Relaxed point defects in NiCo3Ir4As24 (R-3)

Each is one defect in a periodic cell, named by the atoms that it adds and removes. Nearby atoms may have rearranged, and its site needn't be the most stable one. Unless it was free, the lattice is the bulk crystal's, which may come from another functional.

One interstitial H atom (As24Co3HIr4Ni), relaxed in r2SCAN with the lattice free:
33
Lattice="5.9347 3.424 4.8395 -5.9533 3.4291 4.8588 -0.0235 -0.0319 14.57" pbc="T T T"
As -2.014 2.169 4.605
As 1.131 1.687 5.989
As -3.909 3.19 6.064
As -0.801 4.264 6.777
Ir 2.955 5.098 7.247
As 2.977 2.662 7.543
H -0.992 2.829 7.683
As 0.818 4.979 8.421
As -0.902 1.543 8.828
As -3.051 4.01 9.447
Ni -0.031 6.82 9.676
As 0.868 2.729 9.947
As 3.832 3.527 10.835
As -1.233 5.138 10.907
As -2.133 2.132 11.851
Ir -0.04 3.384 12.122
As 2.056 4.629 12.402
As 1.14 1.595 13.298
As -3.888 3.223 13.399
As -0.956 3.961 14.31
Co -3.008 5.086 14.545
Co 2.911 5.063 14.562
As 2.948 2.718 14.749
As 0.869 4.915 15.682
As -0.894 1.806 15.763
As -3.072 4.074 16.667
Ir 2.914 1.668 16.958
Ir -0.04 6.771 16.963
As 0.795 2.829 17.249
As 3.849 3.57 18.173
As -1.238 5.042 18.208
Co -0.036 3.374 19.358
As 1.973 4.581 19.614
